Relaxed structures from a DFT study of Si on Al's site in AlN (P63mc)

They can include metastable forms and reference structures, such as a clean host or a free molecule. Learned potentials proposed many of the starting structures, and made any amorphous part.

A periodic cell (Al79N80Si, charge +1), relaxed in HSE06:
160
Lattice="-12.419 0 0 6.2095 -5.3776 9.9362 -1.5524 13.4439 0" pbc="T T T"
Al -12.42 1.789 -0.001
Al -3.104 1.791 -0.001
Al -1.553 9.86 0.004
Al -12.418 12.547 0.005
Al -3.106 12.547 0.005
N -10.861 -0.898 1.9
N -7.763 -0.895 1.897
N -4.66 -0.894 1.897
N -1.555 -0.903 1.901
N -9.305 1.812 1.898
N -6.22 1.812 1.898
N -3.105 1.792 1.898
N 0.001 1.789 1.898
N -10.867 4.481 1.896
N -4.657 4.482 1.896
N -1.552 4.484 1.897
N -7.762 4.593 1.927
N -9.218 7.114 1.927
N -6.306 7.114 1.927
N -3.122 7.171 1.898
N 0.017 7.17 1.897
N -10.856 9.84 1.897
N -4.669 9.84 1.897
N -7.763 9.859 1.896
N -1.552 9.855 1.9
Al -10.863 0.898 2.484
Al -7.763 0.898 2.487
Al -4.66 0.901 2.482
Al -1.554 0.892 2.486
Al -9.33 3.593 2.491
Al -6.195 3.594 2.49
Al -3.1 3.582 2.483
Al -0.005 3.581 2.483
Al -10.87 6.257 2.49
Si -7.762 6.274 2.491
Al -4.655 6.258 2.49
Al -1.553 6.274 2.482
Al -9.3 8.971 2.49
Al -6.225 8.972 2.49
Al -3.106 8.964 2.489
Al 0 8.963 2.489
Al -10.863 11.647 2.486
Al -4.663 11.648 2.484
Al -7.763 11.658 2.485
Al -1.551 11.651 2.488
N -7.763 6.274 4.269
N -9.313 -1.795 4.382
N -6.21 -1.793 4.382
N -3.109 -1.795 4.381
N 0.001 -1.793 4.384
N -7.763 0.898 4.383
N -4.66 0.899 4.381
N -1.553 0.896 4.385
N 1.555 0.898 4.382
N -9.314 3.59 4.379
N -6.211 3.59 4.379
N -3.106 3.587 4.381
N 0 3.586 4.381
N -4.662 6.273 4.377
N -1.553 6.275 4.379
N 1.555 6.273 4.377
N -9.312 8.959 4.377
N -6.213 8.959 4.378
N -3.107 8.963 4.384
N 0 8.962 4.383
Al -7.763 -0.896 4.97
Al -4.658 -0.895 4.97
Al -1.553 -0.899 4.966
Al 1.553 -0.896 4.97
Al -9.315 1.79 4.971
Al -6.21 1.79 4.97
Al -3.107 1.793 4.966
Al 0.001 1.791 4.966
Al -7.762 4.467 4.96
Al -4.653 4.479 4.973
Al -1.553 4.481 4.969
Al 1.547 4.479 4.973
Al -9.328 7.178 4.961
Al -6.197 7.178 4.961
Al -3.102 7.172 4.969
Al -0.003 7.172 4.969
Al -7.763 9.864 4.973
Al -4.656 9.861 4.971
Al -1.552 9.86 4.971
Al 1.55 9.86 4.971
N -7.762 4.494 6.847
N -9.304 7.163 6.848
N -6.22 7.163 6.848
N -6.21 -3.586 6.865
N -3.108 -3.587 6.868
N 0 -3.585 6.87
N 3.107 -3.589 6.866
N -7.762 -0.896 6.867
N -4.657 -0.895 6.871
N -1.554 -0.9 6.866
N 1.553 -0.896 6.871
N -6.21 1.796 6.868
N -3.107 1.794 6.866
N 0.002 1.793 6.866
N 3.105 1.796 6.869
N -4.657 4.481 6.867
N -1.553 4.48 6.87
N 1.551 4.481 6.867
N -3.108 7.169 6.864
N 0.002 7.169 6.865
Al -1.553 0.895 7.431
Al -6.211 3.588 7.45
Al 3.105 3.588 7.45
Al -6.211 -1.793 7.452
Al -3.106 -1.793 7.452
Al -0.001 -1.793 7.452
Al 3.106 -1.794 7.452
Al -7.762 0.896 7.453
Al -4.658 0.898 7.453
Al 1.553 0.897 7.453
Al -3.105 3.584 7.453
Al -0.001 3.584 7.453
Al -7.762 6.274 7.465
Al -4.659 6.273 7.45
Al -1.553 6.275 7.452
Al 1.553 6.273 7.451
Al -6.212 8.961 7.451
Al -3.105 8.962 7.452
Al 0 8.962 7.453
Al 3.106 8.961 7.451
N -4.656 -4.483 9.349
N 4.657 -4.486 9.348
N -1.553 0.897 9.332
N -6.213 3.587 9.347
N 3.107 3.588 9.347
N -4.659 6.273 9.348
N -1.553 6.274 9.349
N 1.553 6.273 9.349
N -1.553 -4.481 9.35
N 1.55 -4.479 9.352
N -6.21 -1.794 9.351
N -3.1 -1.787 9.361
N -0.007 -1.786 9.361
N 3.104 -1.793 9.35
N -4.651 0.9 9.361
N 1.545 0.901 9.362
N 4.657 0.898 9.354
N -3.104 3.578 9.361
N -0.002 3.578 9.361
N -7.762 6.274 9.353
Al -3.104 -3.586 9.933
Al -0.003 -3.585 9.934
Al -4.662 -0.899 9.933
Al -1.553 -0.882 9.913
Al 1.556 -0.898 9.933
Al 4.657 -0.897 9.935
Al -6.211 1.796 9.933
Al -3.093 1.785 9.913
Al -0.013 1.785 9.913
Al 3.105 1.796 9.933
Al -4.66 4.48 9.933
Al -1.553 4.486 9.933
Al 1.554 4.481 9.933
Al -3.106 7.171 9.934
Al -0.001 7.172 9.934

A periodic cell (Al79N80Si, charge -1), relaxed in HSE06:
160
Lattice="-12.419 0 0 6.2095 -5.3776 9.9362 -1.5524 13.4439 0" pbc="T T T"
Al -3.106 1.791 0.002
Al -10.85 4.441 0.004
Al -7.79 9.89 0
Al -9.275 1.613 0.059
Al -9.451 12.671 0.057
Si -11.894 12.85 0.177
N -10.866 -0.895 1.885
N -4.65 -0.892 1.9
N -1.559 -0.889 1.895
N -6.203 1.796 1.899
N -3.102 1.795 1.903
N 0.009 1.787 1.899
N -10.867 4.485 1.906
N -7.756 4.489 1.898
N -4.653 4.482 1.897
N -1.548 4.478 1.897
N -9.319 7.171 1.894
N -6.209 7.171 1.89
N -3.103 7.166 1.893
N 0.001 7.166 1.896
N -1.551 9.849 1.895
N -10.868 9.869 1.892
N -7.762 9.857 1.9
N -4.657 9.86 1.893
N -7.721 -0.902 1.97
N -9.3 1.834 1.973
Al -1.563 11.648 2.435
Al -10.846 0.919 2.509
Al -7.758 0.899 2.509
Al -4.656 0.896 2.487
Al -1.549 0.893 2.484
Al -9.308 3.61 2.503
Al -6.211 3.587 2.482
Al -3.101 3.585 2.483
Al 0.004 3.583 2.486
Al -10.869 6.275 2.486
Al -7.763 6.277 2.475
Al -4.657 6.275 2.475
Al -1.551 6.272 2.481
Al -9.317 8.965 2.477
Al -6.209 8.964 2.471
Al -3.104 8.962 2.47
Al 0 8.962 2.474
Al -7.739 11.648 2.495
Al -10.838 11.658 2.505
Al -4.654 11.656 2.473
N -9.317 -1.792 4.393
N -6.196 -1.795 4.395
N -3.101 -1.793 4.374
N 0.005 -1.782 4.352
N -7.755 0.902 4.407
N -4.654 0.894 4.388
N -1.55 0.896 4.386
N 1.551 0.899 4.398
N -9.314 3.605 4.405
N -6.213 3.585 4.379
N -3.1 3.583 4.379
N -0.001 3.587 4.388
N -7.768 6.276 4.367
N -4.658 6.27 4.368
N -1.554 6.274 4.376
N 1.548 6.278 4.386
N -9.318 8.961 4.374
N -6.211 8.962 4.366
N -3.103 8.963 4.368
N 0.005 8.959 4.37
Al -6.216 7.167 4.948
Al -1.545 9.868 4.937
Al -7.753 -0.897 4.967
Al -4.646 -0.902 4.979
Al -1.549 -0.903 4.963
Al 1.549 -0.897 4.972
Al -9.309 1.805 4.972
Al -6.204 1.795 4.977
Al -3.103 1.791 4.971
Al -0.004 1.795 4.978
Al -7.759 4.494 4.982
Al -4.657 4.476 4.954
Al -1.554 4.487 4.976
Al 1.55 4.489 4.981
Al -9.313 7.169 4.975
Al -3.108 7.171 4.958
Al -0.006 7.172 4.974
Al -7.764 9.856 4.957
Al -4.658 9.857 4.956
Al 1.552 9.855 4.969
N -6.223 -3.583 6.843
N -3.112 -3.599 6.846
N 0.019 -3.571 6.822
N -4.659 4.462 6.841
N -6.219 7.164 6.825
N -3.121 7.17 6.847
N 3.105 -3.585 6.862
N -7.76 -0.898 6.867
N -4.647 -0.908 6.876
N -1.556 -0.908 6.867
N 1.554 -0.89 6.867
N -6.204 1.786 6.872
N -3.104 1.787 6.868
N -0.006 1.796 6.874
N 3.105 1.8 6.871
N -7.756 4.488 6.873
N -1.561 4.49 6.874
N 1.545 4.486 6.876
N -9.315 7.169 6.868
N -0.014 7.171 6.872
Al -4.683 6.26 7.41
Al -6.232 8.945 7.411
Al -3.084 8.975 7.418
Al -0.003 8.967 7.45
Al -6.208 -1.801 7.45
Al -3.103 -1.826 7.482
Al 0.003 -1.794 7.451
Al 3.106 -1.794 7.451
Al -7.762 0.895 7.45
Al -4.654 0.884 7.459
Al -1.556 0.885 7.456
Al 1.553 0.903 7.453
Al -6.212 3.582 7.456
Al -3.111 3.583 7.452
Al -0.009 3.594 7.462
Al 3.108 3.598 7.46
Al -7.746 6.287 7.516
Al -1.581 6.29 7.484
Al 1.548 6.282 7.464
Al 3.103 8.959 7.455
N -4.754 -4.504 9.283
N 1.568 -4.472 9.346
N 4.633 -4.479 9.349
N -1.44 -4.413 9.267
N 0.017 -1.77 9.348
N 1.551 0.908 9.35
N 4.652 0.886 9.348
N -3.118 3.578 9.35
N -4.728 6.196 9.281
N -3.103 -1.864 9.376
N -6.213 -1.805 9.351
N 3.104 -1.789 9.35
N -4.655 0.871 9.355
N -1.56 0.882 9.352
N -6.224 3.552 9.35
N -0.02 3.596 9.356
N 3.1 3.587 9.354
N -7.761 6.279 9.371
N -1.617 6.309 9.377
N 1.531 6.283 9.356
Al -6.24 -3.602 9.929
Al 0.036 -3.56 9.928
Al -1.565 -0.927 9.935
Al 1.558 -0.883 9.935
Al 4.66 -0.902 9.933
Al -6.212 1.773 9.934
Al -3.11 1.784 9.933
Al -0.011 1.796 9.93
Al 3.107 1.801 9.931
Al -4.688 4.456 9.926
Al 1.548 4.491 9.929
Al 4.666 4.52 9.923
Al -0.032 7.177 9.934
Al 3.133 7.161 9.923

A periodic cell (Al79N80Si, charge +1), relaxed in DD-r2SCAN (23.6% exact exchange):
160
Lattice="-12.3744 0 0 6.1872 -5.3583 9.9012 -1.5468 13.3956 0" pbc="T T T"
Al -12.376 1.783 -0.001
Al -3.093 1.785 -0.001
Al -1.547 9.825 0.004
Al -12.373 12.503 0.005
Al -3.095 12.502 0.005
N -10.823 -0.894 1.893
N -7.735 -0.891 1.891
N -4.643 -0.891 1.89
N -1.549 -0.899 1.894
N -9.272 1.805 1.891
N -6.198 1.806 1.892
N -3.094 1.786 1.891
N 0.001 1.784 1.891
N -10.828 4.466 1.889
N -4.641 4.467 1.889
N -1.547 4.468 1.89
N -7.735 4.577 1.921
N -9.185 7.088 1.92
N -6.284 7.089 1.92
N -3.111 7.145 1.891
N 0.016 7.145 1.891
N -10.817 9.805 1.891
N -7.735 9.823 1.89
N -4.653 9.806 1.891
N -1.547 9.82 1.894
Al -10.825 0.895 2.476
Al -7.735 0.895 2.478
Al -4.643 0.898 2.474
Al -1.548 0.89 2.477
Al -9.297 3.58 2.482
Al -6.173 3.581 2.482
Al -3.089 3.57 2.475
Al -0.006 3.568 2.475
Al -10.831 6.235 2.481
Al -4.638 6.236 2.481
Si -7.735 6.252 2.483
Al -1.547 6.252 2.473
Al -9.267 8.94 2.482
Al -6.202 8.94 2.482
Al -3.095 8.932 2.48
Al 0 8.931 2.48
Al -10.825 11.606 2.477
Al -7.735 11.617 2.476
Al -4.646 11.607 2.476
Al -1.546 11.61 2.479
N -7.735 6.252 4.254
N -9.28 -1.788 4.367
N -6.188 -1.786 4.367
N -3.098 -1.788 4.366
N 0.001 -1.786 4.369
N -7.735 0.896 4.367
N -4.644 0.896 4.365
N -1.548 0.893 4.369
N 1.549 0.895 4.366
N -9.28 3.578 4.363
N -6.189 3.578 4.363
N -3.095 3.574 4.365
N 0 3.573 4.365
N -4.645 6.251 4.362
N -1.548 6.252 4.363
N 1.55 6.251 4.362
N -9.278 8.927 4.362
N -6.191 8.927 4.362
N -3.096 8.931 4.368
N 0 8.93 4.368
Al -1.548 -0.896 4.949
Al -3.096 1.786 4.949
Al 0 1.785 4.949
Al -7.735 4.451 4.944
Al -9.295 7.152 4.944
Al -6.175 7.152 4.944
Al -7.735 -0.892 4.952
Al -4.641 -0.891 4.952
Al 1.547 -0.893 4.952
Al -9.282 1.784 4.953
Al -6.188 1.784 4.953
Al -4.636 4.463 4.956
Al -1.547 4.465 4.952
Al 1.541 4.463 4.956
Al -3.092 7.146 4.951
Al -0.004 7.146 4.952
Al -7.735 9.829 4.956
Al -4.64 9.826 4.953
Al -1.547 9.825 4.954
Al 1.544 9.825 4.953
N -6.188 -3.573 6.841
N -3.097 -3.574 6.844
N 0 -3.572 6.845
N 3.096 -3.575 6.842
N -7.734 -0.892 6.843
N -4.641 -0.891 6.847
N -1.548 -0.896 6.842
N 1.547 -0.892 6.847
N -6.188 1.789 6.844
N -3.096 1.788 6.842
N 0.002 1.787 6.842
N 3.094 1.79 6.844
N -7.734 4.478 6.823
N -4.64 4.465 6.843
N -1.547 4.464 6.846
N 1.545 4.465 6.843
N -9.271 7.137 6.824
N -6.198 7.138 6.824
N -3.097 7.143 6.84
N 0.002 7.143 6.841
Al -6.189 -1.786 7.426
Al -3.095 -1.786 7.426
Al -0.001 -1.786 7.426
Al 3.095 -1.787 7.426
Al -7.735 0.893 7.427
Al -4.642 0.895 7.426
Al -1.548 0.892 7.405
Al 1.547 0.894 7.426
Al -6.189 3.576 7.424
Al -3.094 3.572 7.427
Al -0.001 3.571 7.427
Al 3.094 3.576 7.424
Al -7.735 6.252 7.439
Al -4.642 6.251 7.425
Al -1.548 6.253 7.426
Al 1.547 6.251 7.425
Al -6.19 8.929 7.425
Al -3.094 8.93 7.426
Al 0 8.931 7.427
Al 3.095 8.929 7.425
N -4.639 -4.467 9.316
N -1.548 -4.464 9.317
N 1.544 -4.463 9.319
N 4.64 -4.469 9.315
N -6.187 -1.787 9.318
N -3.089 -1.78 9.328
N -0.007 -1.779 9.328
N 3.093 -1.786 9.318
N -4.635 0.897 9.328
N -1.548 0.894 9.299
N 1.54 0.897 9.328
N 4.64 0.895 9.321
N -6.19 3.575 9.314
N -3.093 3.565 9.328
N -0.002 3.565 9.328
N 3.095 3.575 9.314
N -7.734 6.252 9.32
N -4.642 6.25 9.315
N -1.548 6.251 9.317
N 1.547 6.251 9.316
Al -3.093 -3.573 9.898
Al -0.003 -3.572 9.899
Al -4.645 -0.895 9.898
Al -1.548 -0.878 9.878
Al 1.55 -0.895 9.898
Al 4.64 -0.894 9.9
Al -6.188 1.79 9.898
Al -3.082 1.779 9.878
Al -0.013 1.779 9.878
Al 3.093 1.79 9.898
Al -4.643 4.465 9.898
Al -1.548 4.47 9.898
Al 1.548 4.465 9.898
Al -3.095 7.145 9.9
Al -0.001 7.146 9.9

A periodic cell (Al79N80Si, charge -1), relaxed in DD-r2SCAN (23.6% exact exchange):
160
Lattice="-12.3744 0 0 6.1872 -5.3583 9.9012 -1.5468 13.3956 0" pbc="T T T"
Al -3.095 1.784 0.003
Al -10.812 4.423 0.005
Al -7.747 4.434 -0.001
Al -4.635 4.478 -0.001
Al -7.763 9.854 0.001
Al -9.241 1.605 0.059
Al -9.419 12.627 0.057
Si -11.848 12.805 0.177
N -10.825 -0.891 1.877
N -4.634 -0.889 1.894
N -1.554 -0.887 1.889
N -6.181 1.789 1.894
N -3.091 1.788 1.897
N 0.008 1.78 1.893
N -10.829 4.467 1.9
N -7.729 4.472 1.892
N -4.637 4.465 1.891
N -1.544 4.461 1.891
N -9.286 7.145 1.888
N -6.188 7.144 1.884
N -3.093 7.14 1.887
N 0 7.139 1.889
N -10.83 9.832 1.886
N -7.735 9.821 1.894
N -4.641 9.824 1.887
N -1.546 9.814 1.889
N -7.694 -0.899 1.965
N -9.267 1.826 1.967
Al -1.556 11.607 2.425
Al -10.808 0.916 2.502
Al -7.73 0.896 2.503
Al -4.639 0.892 2.479
Al -1.544 0.889 2.476
Al -9.275 3.595 2.494
Al -6.189 3.573 2.474
Al -3.091 3.571 2.475
Al 0.003 3.57 2.478
Al -1.546 6.249 2.472
Al -10.831 6.251 2.478
Al -7.736 6.254 2.467
Al -4.641 6.251 2.467
Al -9.284 8.932 2.469
Al -6.188 8.931 2.463
Al -3.093 8.929 2.462
Al -0.001 8.929 2.466
Al -10.799 11.614 2.498
Al -7.713 11.605 2.487
Al -4.638 11.613 2.465
N 0.005 -1.777 4.336
N -9.284 -1.786 4.379
N -6.174 -1.79 4.381
N -3.09 -1.788 4.359
N -7.728 0.898 4.393
N -4.638 0.89 4.373
N -1.545 0.892 4.371
N 1.545 0.895 4.384
N -9.282 3.591 4.389
N -6.191 3.571 4.365
N -3.09 3.569 4.365
N -0.002 3.573 4.373
N -4.642 6.247 4.353
N -7.741 6.252 4.352
N -1.549 6.25 4.361
N 1.541 6.255 4.371
N -9.285 8.928 4.359
N -6.19 8.929 4.352
N -3.093 8.93 4.353
N 0.005 8.926 4.355
Al -1.544 -0.901 4.946
Al -4.641 4.459 4.938
Al -6.195 7.14 4.932
Al -3.098 7.144 4.942
Al -7.737 9.82 4.94
Al -4.642 9.82 4.939
Al -1.54 9.832 4.92
Al -7.725 -0.895 4.951
Al -4.63 -0.9 4.962
Al 1.543 -0.894 4.956
Al -9.277 1.798 4.956
Al -6.182 1.788 4.961
Al -3.092 1.784 4.954
Al -0.004 1.788 4.961
Al -7.732 4.476 4.965
Al -1.55 4.47 4.959
Al 1.543 4.472 4.964
Al -9.28 7.143 4.958
Al -0.007 7.145 4.957
Al 1.545 9.818 4.952
N -6.201 -3.571 6.82
N -3.102 -3.587 6.822
N 0.019 -3.558 6.798
N 3.093 -3.572 6.838
N -7.733 -0.896 6.844
N -1.551 -0.906 6.843
N 1.548 -0.888 6.843
N -6.182 1.778 6.849
N -3.094 1.78 6.845
N 3.093 1.792 6.847
N -4.643 4.446 6.818
N -7.729 4.469 6.848
N -9.283 7.143 6.843
N -6.198 7.137 6.802
N -3.111 7.143 6.824
N -0.016 7.145 6.848
N -4.632 -0.906 6.853
N -0.007 1.788 6.851
N -1.556 4.473 6.85
N 1.539 4.469 6.852
Al -6.186 -1.796 7.425
Al 0.003 -1.789 7.426
Al 3.094 -1.788 7.426
Al -7.735 0.891 7.425
Al -4.638 0.88 7.434
Al -1.551 0.881 7.43
Al 1.547 0.899 7.428
Al -6.191 3.569 7.43
Al -3.101 3.57 7.427
Al -0.01 3.58 7.436
Al 3.096 3.584 7.434
Al -4.668 6.237 7.385
Al 1.541 6.259 7.439
Al -6.21 8.912 7.386
Al -3.073 8.942 7.393
Al -0.004 8.934 7.424
Al 3.09 8.926 7.429
Al -3.093 -1.821 7.456
Al -7.72 6.263 7.488
Al -1.577 6.266 7.458
N -1.433 -4.397 9.234
N -4.713 6.174 9.249
N -4.738 -4.49 9.251
N 1.562 -4.457 9.314
N 4.616 -4.464 9.316
N -3.093 -1.857 9.343
N -6.191 -1.8 9.318
N 0.017 -1.764 9.315
N 3.093 -1.784 9.318
N -4.64 0.866 9.323
N -1.555 0.878 9.319
N 1.545 0.904 9.318
N 4.635 0.882 9.316
N -6.202 3.538 9.318
N -3.108 3.564 9.318
N -0.021 3.582 9.324
N 3.088 3.572 9.321
N -7.743 6.25 9.334
N -1.612 6.286 9.344
N 1.523 6.259 9.324
Al -6.218 -3.591 9.895
Al 0.035 -3.548 9.894
Al 4.643 -0.9 9.899
Al -6.191 1.766 9.899
Al -3.1 1.776 9.899
Al -0.011 1.789 9.896
Al 3.095 1.793 9.897
Al -4.672 4.44 9.892
Al 1.541 4.474 9.895
Al 4.648 4.501 9.888
Al 3.119 7.134 9.889
Al -0.033 7.15 9.9

A periodic cell (Al79N80Si, charge +1), relaxed in r2SCAN:
160
Lattice="-12.4284 0 0 6.2142 -5.3816 9.9578 -1.5535 13.4541 0" pbc="T T T"
Al -12.43 1.791 0
Al -3.107 1.793 0
Al -1.554 4.484 0
Al -1.554 9.867 0.005
Al -12.427 12.557 0.005
Al -9.323 12.558 -0.001
Al -6.215 12.559 -0.001
Al -3.109 12.557 0.006
N -10.87 -0.898 1.903
N -7.769 -0.895 1.901
N -4.664 -0.894 1.9
N -1.556 -0.903 1.904
N -9.313 1.813 1.901
N -6.225 1.813 1.901
N -3.108 1.794 1.901
N 0.001 1.791 1.901
N -10.876 4.485 1.899
N -4.661 4.486 1.899
N -1.554 4.487 1.9
N -7.769 4.596 1.931
N -9.227 7.12 1.93
N -6.31 7.12 1.93
N -3.124 7.176 1.901
N 0.016 7.176 1.901
N -10.864 9.848 1.9
N -4.673 9.848 1.9
N -7.769 9.867 1.899
N -1.553 9.863 1.903
Al -10.872 0.899 2.491
Al -7.769 0.899 2.493
Al -4.664 0.902 2.489
Al -1.555 0.893 2.492
Al -9.338 3.596 2.497
Al -6.199 3.596 2.497
Al -3.102 3.585 2.49
Al -0.006 3.584 2.49
Al -10.879 6.262 2.497
Si -7.769 6.279 2.497
Al -4.658 6.263 2.497
Al -1.554 6.279 2.488
Al -9.308 8.979 2.497
Al -6.229 8.98 2.497
Al -3.108 8.971 2.495
Al 0 8.97 2.495
Al -10.872 11.656 2.492
Al -7.769 11.668 2.491
Al -4.666 11.657 2.491
Al -1.552 11.66 2.494
N -7.769 6.28 4.279
N -9.321 -1.796 4.391
N -6.215 -1.793 4.391
N -3.111 -1.796 4.39
N 0.001 -1.794 4.393
N -7.769 0.899 4.392
N -4.664 0.899 4.389
N -1.555 0.897 4.393
N 1.556 0.899 4.39
N -9.321 3.593 4.387
N -6.216 3.593 4.387
N -3.108 3.59 4.39
N 0 3.589 4.39
N -4.665 6.278 4.386
N -1.554 6.28 4.388
N 1.556 6.278 4.386
N -9.319 8.967 4.386
N -6.218 8.967 4.387
N -3.109 8.97 4.392
N 0 8.969 4.392
Al -7.769 -0.896 4.982
Al -4.662 -0.895 4.981
Al -1.555 -0.9 4.978
Al 1.554 -0.897 4.981
Al -9.322 1.791 4.983
Al -6.215 1.791 4.982
Al -3.109 1.794 4.978
Al 0 1.793 4.978
Al -7.769 4.47 4.972
Al -4.656 4.483 4.985
Al -1.554 4.485 4.981
Al 1.548 4.482 4.985
Al -9.336 7.184 4.973
Al -6.201 7.184 4.973
Al -3.105 7.178 4.981
Al -0.004 7.178 4.981
Al -7.769 9.872 4.985
Al -4.66 9.869 4.983
Al -1.554 9.868 4.983
Al 1.551 9.868 4.983
N -6.215 -3.589 6.879
N -3.11 -3.589 6.882
N 0 -3.587 6.884
N 3.109 -3.591 6.88
N -7.768 -0.896 6.881
N -4.661 -0.895 6.885
N -1.555 -0.9 6.88
N 1.553 -0.896 6.885
N -6.215 1.797 6.882
N -3.11 1.795 6.88
N 0.002 1.795 6.88
N 3.107 1.797 6.882
N -7.768 4.497 6.862
N -4.66 4.485 6.881
N -1.554 4.484 6.884
N 1.552 4.485 6.881
N -9.312 7.169 6.862
N -6.225 7.169 6.862
N -3.11 7.175 6.878
N 0.002 7.175 6.879
Al -1.555 0.896 7.448
Al -6.216 -1.793 7.47
Al -3.108 -1.794 7.47
Al -0.001 -1.794 7.469
Al 3.108 -1.795 7.469
Al -7.768 0.897 7.47
Al -4.662 0.899 7.47
Al 1.554 0.898 7.47
Al -6.215 3.591 7.467
Al -3.107 3.587 7.47
Al -0.001 3.587 7.47
Al 3.107 3.591 7.467
Al -7.768 6.279 7.482
Al -4.662 6.278 7.468
Al -1.554 6.28 7.469
Al 1.554 6.278 7.468
Al -6.217 8.968 7.469
Al -3.108 8.969 7.469
Al 0 8.97 7.47
Al 3.108 8.968 7.468
N -4.659 -4.486 9.369
N -1.555 -4.484 9.369
N 1.551 -4.482 9.371
N 4.66 -4.489 9.367
N -6.214 -1.795 9.37
N -3.102 -1.788 9.38
N -0.007 -1.787 9.38
N 3.106 -1.794 9.37
N -4.655 0.901 9.38
N -1.555 0.898 9.351
N 1.546 0.901 9.381
N 4.66 0.899 9.373
N -6.217 3.59 9.366
N -3.107 3.581 9.38
N -0.002 3.581 9.38
N 3.109 3.591 9.367
N -7.768 6.279 9.372
N -4.663 6.278 9.368
N -1.555 6.279 9.369
N 1.554 6.278 9.368
Al -1.555 -0.882 9.935
Al -3.096 1.787 9.935
Al -0.013 1.787 9.935
Al -3.106 -3.588 9.956
Al -0.003 -3.587 9.956
Al -4.665 -0.899 9.956
Al 1.557 -0.899 9.955
Al -6.215 1.798 9.955
Al 3.107 1.798 9.956
Al -4.663 4.484 9.955
Al -1.554 4.49 9.956
Al 1.555 4.484 9.955

A periodic cell (Al79N80Si, charge -1), relaxed in r2SCAN:
160
Lattice="-12.4284 0 0 6.2142 -5.3816 9.9578 -1.5535 13.4541 0" pbc="T T T"
Al -3.109 1.791 0.004
Al -10.859 4.443 0.005
Al -7.781 4.454 0
Al -4.656 4.497 0
Al -12.432 7.155 -0.001
Al -7.797 9.897 0.002
Al -6.247 12.563 0
Al -9.283 1.613 0.061
Al -9.459 12.68 0.058
Si -11.901 12.86 0.179
N -10.874 -0.896 1.892
N -4.654 -0.893 1.904
N -1.56 -0.891 1.898
N -6.208 1.797 1.903
N -3.104 1.795 1.907
N 0.009 1.788 1.902
N -10.876 4.487 1.91
N -7.763 4.491 1.902
N -4.657 4.484 1.901
N -1.55 4.481 1.9
N -9.326 7.176 1.898
N -6.215 7.175 1.894
N -3.106 7.171 1.897
N 0 7.171 1.899
N -10.877 9.876 1.895
N -7.769 9.864 1.904
N -4.661 9.867 1.897
N -1.553 9.856 1.899
N -7.728 -0.902 1.975
N -9.306 1.834 1.978
Al -1.564 11.656 2.443
Al -10.855 0.92 2.517
Al -7.763 0.9 2.518
Al -4.659 0.896 2.494
Al -1.551 0.893 2.491
Al -9.316 3.611 2.51
Al -6.216 3.589 2.489
Al -3.104 3.587 2.49
Al 0.003 3.585 2.493
Al -10.878 6.279 2.493
Al -7.77 6.281 2.482
Al -4.661 6.278 2.482
Al -1.553 6.276 2.488
Al -9.324 8.971 2.484
Al -6.215 8.97 2.478
Al -3.107 8.968 2.477
Al -0.001 8.969 2.481
Al -10.846 11.665 2.513
Al -7.746 11.656 2.502
Al -4.658 11.664 2.48
N -9.324 -1.794 4.403
N -6.201 -1.797 4.405
N -3.104 -1.795 4.383
N 0.004 -1.785 4.362
N -7.762 0.902 4.417
N -4.658 0.894 4.397
N -1.552 0.896 4.395
N 1.552 0.899 4.408
N -9.322 3.606 4.413
N -6.218 3.587 4.388
N -3.103 3.585 4.388
N -0.002 3.589 4.397
N -7.774 6.28 4.376
N -4.663 6.274 4.377
N -1.556 6.278 4.385
N 1.548 6.282 4.394
N -9.326 8.967 4.382
N -6.216 8.968 4.376
N -3.106 8.969 4.377
N 0.004 8.965 4.379
Al -7.759 -0.899 4.981
Al -4.651 -0.903 4.991
Al -1.551 -0.904 4.976
Al 1.549 -0.898 4.985
Al -9.317 1.806 4.985
Al -6.209 1.795 4.99
Al -3.106 1.792 4.983
Al -0.004 1.796 4.99
Al -7.766 4.496 4.994
Al -4.662 4.478 4.966
Al -1.556 4.489 4.988
Al 1.55 4.492 4.993
Al -9.321 7.174 4.987
Al -6.222 7.172 4.961
Al -3.111 7.175 4.971
Al -0.007 7.176 4.986
Al -7.771 9.863 4.969
Al -4.663 9.863 4.968
Al -1.547 9.874 4.95
Al 1.552 9.861 4.981
N 0.019 -3.575 6.837
N -6.225 7.168 6.841
N -6.229 -3.587 6.857
N -3.115 -3.603 6.861
N 3.106 -3.588 6.877
N -7.767 -0.9 6.882
N -4.652 -0.909 6.891
N -1.558 -0.91 6.882
N 1.554 -0.892 6.881
N -6.21 1.786 6.887
N -3.107 1.788 6.883
N -0.007 1.796 6.889
N 3.107 1.8 6.886
N -7.763 4.489 6.886
N -4.663 4.465 6.854
N -1.563 4.493 6.888
N 1.546 4.488 6.89
N -9.324 7.174 6.881
N -3.124 7.174 6.862
N -0.015 7.175 6.886
Al -4.688 6.263 7.427
Al -6.238 8.951 7.429
Al -3.087 8.981 7.437
Al -6.213 -1.803 7.468
Al -3.106 -1.828 7.499
Al 0.002 -1.797 7.469
Al 3.107 -1.796 7.469
Al -7.769 0.895 7.468
Al -4.658 0.884 7.477
Al -1.558 0.885 7.473
Al 1.553 0.903 7.471
Al -6.218 3.584 7.474
Al -3.114 3.585 7.47
Al -0.01 3.596 7.479
Al 3.11 3.599 7.477
Al -7.754 6.29 7.531
Al -1.583 6.293 7.501
Al 1.548 6.286 7.482
Al -0.004 8.973 7.467
Al 3.104 8.965 7.472
N -4.758 -4.507 9.301
N -1.442 -4.418 9.287
N -4.73 6.199 9.299
N 1.568 -4.477 9.366
N 4.636 -4.484 9.369
N -3.106 -1.865 9.396
N -6.218 -1.807 9.37
N 0.016 -1.772 9.368
N 3.106 -1.792 9.37
N -4.66 0.871 9.375
N -1.562 0.882 9.372
N 1.551 0.907 9.37
N 4.655 0.886 9.368
N -6.23 3.554 9.37
N -3.121 3.58 9.37
N -0.02 3.598 9.376
N 3.101 3.588 9.374
N -7.776 6.278 9.386
N -1.619 6.313 9.396
N 1.53 6.287 9.376
Al -4.692 4.459 9.948
Al 4.668 4.521 9.946
Al 3.133 7.165 9.946
Al -6.245 -3.606 9.952
Al 0.034 -3.565 9.951
Al 4.663 -0.904 9.956
Al -3.113 1.784 9.956
Al -0.011 1.797 9.953
Al 3.109 1.801 9.954
Al 1.548 4.493 9.952
